Relaxed surfaces of AcBaSiO3N (Pnma)

Miller indices refer to the conventional cell with roughly a = 7.6 Å, b = 5.7 Å, c = 10.0 Å. A slab's termination, or an adsorbate's site, needn't be the most stable one. Unless it was free, the lattice is the bulk crystal's, which may come from another functional.

A (001) slab (8 Ac, 8 Ba, 8 N, 24 O and 8 Si atoms), relaxed in r2SCAN:
56
Lattice="5.5815 0 0 0 7.6647 0 0 0 34.1836" pbc="T T F"
Ac 4.186 7.374 8.074
O 0.033 5.31 8.263
O 2.758 5.31 8.263
N 1.395 0.029 8.732
Ba 1.395 2.791 8.7
O 4.186 2.14 8.824
Si 1.395 5.997 8.845
Si 4.186 1.666 10.413
O 1.395 5.418 10.466
N 4.186 7.644 10.549
Ba 4.186 4.887 10.575
O 2.841 2.348 11.113
O 5.531 2.348 11.113
Ac 1.395 0.077 11.423
Ac 1.395 3.935 12.855
O 2.826 6.239 13.136
O 5.546 6.239 13.136
Ba 4.186 1.187 13.676
N 4.186 3.903 13.697
O 1.395 1.534 13.844
Si 4.186 5.58 13.805
Si 1.395 2.128 15.42
O 4.186 6.164 15.389
N 1.395 3.804 15.504
Ba 1.395 6.523 15.546
O 0.04 1.473 16.112
O 2.75 1.473 16.112
Ac 4.186 3.78 16.37
Ac 4.186 7.613 17.814
O 0.04 5.305 18.071
O 2.75 5.305 18.071
Ba 1.395 2.691 18.638
N 1.395 7.637 18.68
O 4.186 2.332 18.795
Si 1.395 5.961 18.764
O 1.395 5.367 20.34
Si 4.186 1.748 20.378
N 4.186 0.07 20.487
Ba 4.186 5.019 20.507
O 2.826 2.407 21.048
O 5.546 2.407 21.048
Ac 1.395 0.102 21.328
Ac 1.395 3.91 22.761
O 2.841 6.18 23.071
O 5.531 6.18 23.071
Ba 4.186 1.055 23.609
N 4.186 3.812 23.634
O 1.395 1.586 23.718
Si 4.186 5.498 23.771
Si 1.395 2.164 25.339
O 4.186 5.973 25.36
N 1.395 3.861 25.452
Ba 1.395 6.623 25.484
O 0.033 1.478 25.921
O 2.758 1.478 25.921
Ac 4.186 3.542 26.109

A (101) slab (8 Ac, 8 Ba, 8 N, 24 O and 8 Si atoms), relaxed in r2SCAN:
56
Lattice="5.5815 0 0 0 12.5374 0 0 0 27.482" pbc="T T F"
Ba 4.186 5.363 8.136
O 2.795 12.392 8.085
O 5.577 12.392 8.085
O 1.395 5.692 8.442
Si 1.395 12.219 8.885
Ba 4.186 10.426 8.98
O 1.395 10.536 9.359
Ac 4.186 1.364 9.517
O 0.009 3.791 9.724
O 2.782 3.791 9.724
Si 1.395 4.688 9.792
Ac 1.395 7.787 9.864
N 4.186 7.23 9.965
N 1.395 0.66 10.288
N 1.395 5.636 11.211
N 4.186 11.865 11.293
Si 4.186 8.003 11.493
O 2.818 8.9 11.697
O 5.555 8.9 11.697
Ac 4.186 4.776 11.792
Ac 1.395 11.248 11.806
O 4.186 2.058 12.082
Ba 1.395 2.371 12.214
Si 4.186 0.439 12.551
O 4.186 7.018 12.848
O 2.842 0.278 13.516
O 5.531 0.278 13.516
Ba 1.395 7.121 13.457
O 0.051 4.407 13.966
O 2.74 4.407 13.966
Ba 4.186 10.102 14.025
O 1.395 10.205 14.634
Si 1.395 4.246 14.932
Ba 4.186 2.314 15.268
O 1.395 2.628 15.4
Ac 4.186 5.975 15.676
Ac 1.395 12.447 15.69
O 0.027 8.323 15.785
O 2.764 8.323 15.785
Si 1.395 9.221 15.989
N 1.395 5.358 16.189
N 4.186 11.588 16.271
N 4.186 4.026 17.194
N 1.395 9.994 17.517
Ac 4.186 9.436 17.618
Si 4.186 12.536 17.69
O 2.799 0.895 17.758
O 5.573 0.895 17.758
Ac 1.395 3.322 17.965
O 4.186 6.687 18.123
Ba 1.395 6.797 18.502
Si 4.186 5.004 18.597
O 4.186 11.532 19.04
Ba 1.395 11.86 19.346
O 0.004 4.831 19.398
O 2.786 4.831 19.398

A (210) slab (16 Ac, 16 Ba, 16 N, 48 O and 16 Si atoms), relaxed in r2SCAN:
112
Lattice="9.9216 0 0 0 13.5412 0 0 0 29.1421" pbc="T T F"
O 6.968 3.459 8.154
O 7.914 10.23 8.154
O 4.506 4.732 8.821
O 0.454 11.502 8.821
Ac 6.516 1.281 9.157
Si 6.047 4.338 9.204
Ac 8.367 8.052 9.157
Si 8.835 11.108 9.204
N 4.028 1.121 9.38
N 0.933 7.892 9.38
O 6.908 5.726 9.51
O 7.975 12.497 9.51
Ba 9.12 4.088 9.732
Ba 5.762 10.859 9.732
Ba 1.059 0.176 9.911
Ba 3.902 6.946 9.911
O 1.541 5.282 10.37
O 3.42 12.053 10.37
Si 4.089 0.008 10.625
Ac 3.416 3.333 10.624
N 5.965 3.354 10.633
Si 0.872 6.779 10.625
Ac 1.544 10.104 10.624
N 8.917 10.124 10.633
O 8.476 1.456 10.884
O 6.407 8.226 10.884
O 9.2 6.45 11.067
O 5.683 13.221 11.067
O 0.807 2.427 11.769
O 4.154 9.197 11.769
O 3.436 0.664 11.996
O 1.525 7.434 11.996
Ac 6.787 5.678 12.131
Ac 8.096 12.449 12.131
Si 9.134 2.153 12.243
N 4.157 5.618 12.192
Si 5.749 8.923 12.243
N 0.804 12.388 12.192
O 8.518 3.677 12.461
O 6.364 10.447 12.461
Ba 5.884 1.787 12.924
Ba 8.998 8.557 12.924
Ba 0.998 4.908 13.203
Ba 3.963 11.678 13.203
O 3.475 3.197 13.351
O 1.486 9.967 13.351
N 8.955 1.234 13.639
Si 4.202 4.671 13.575
N 5.927 8.005 13.639
Si 0.759 11.442 13.575
Ac 1.721 1.109 13.812
Ac 3.24 7.88 13.812
O 5.757 4.295 14.089
O 9.126 11.065 14.089
O 8.446 5.949 14.277
O 6.436 12.719 14.277
O 3.485 5.423 14.865
O 1.476 12.194 14.865
O 4.165 0.307 15.053
O 0.796 7.077 15.053
Ac 8.2 3.492 15.33
Ac 6.682 10.262 15.33
N 0.967 3.367 15.503
N 3.994 10.138 15.503
Si 9.163 6.701 15.567
Si 5.72 13.471 15.567
O 6.447 1.404 15.792
O 8.436 8.175 15.792
Ba 5.959 6.464 15.939
Ba 8.924 13.235 15.939
Ba 4.038 2.814 16.218
Ba 0.923 9.585 16.218
O 1.404 0.925 16.682
O 3.557 7.695 16.682
Si 0.788 2.449 16.899
Si 4.173 9.219 16.899
Ac 1.826 5.694 17.011
N 9.118 5.754 16.95
Ac 3.135 12.464 17.011
N 5.764 12.525 16.95
O 6.486 3.938 17.146
O 8.396 10.708 17.146
O 9.114 2.175 17.373
O 5.768 8.945 17.373
O 4.239 4.922 18.075
O 0.722 11.692 18.075
O 1.446 3.146 18.258
O 3.515 9.916 18.258
N 3.956 1.247 18.509
Ac 6.505 1.268 18.518
Si 5.833 4.593 18.517
N 1.005 8.018 18.509
Ac 8.377 8.039 18.518
Si 9.05 11.364 18.517
O 6.502 6.09 18.772
O 8.381 12.86 18.772
Ba 8.863 4.425 19.231
Ba 6.02 11.196 19.231
Ba 0.802 0.513 19.41
Ba 4.159 7.283 19.41
O 1.947 5.646 19.632
O 3.014 12.417 19.632
N 5.894 3.48 19.762
N 8.989 10.251 19.762
Si 3.874 0.263 19.939
Si 1.086 7.034 19.939
Ac 3.406 3.32 19.985
Ac 1.555 10.091 19.985
O 9.467 6.64 20.321
O 5.415 13.411 20.321
O 2.953 1.142 20.988
O 2.007 7.913 20.988
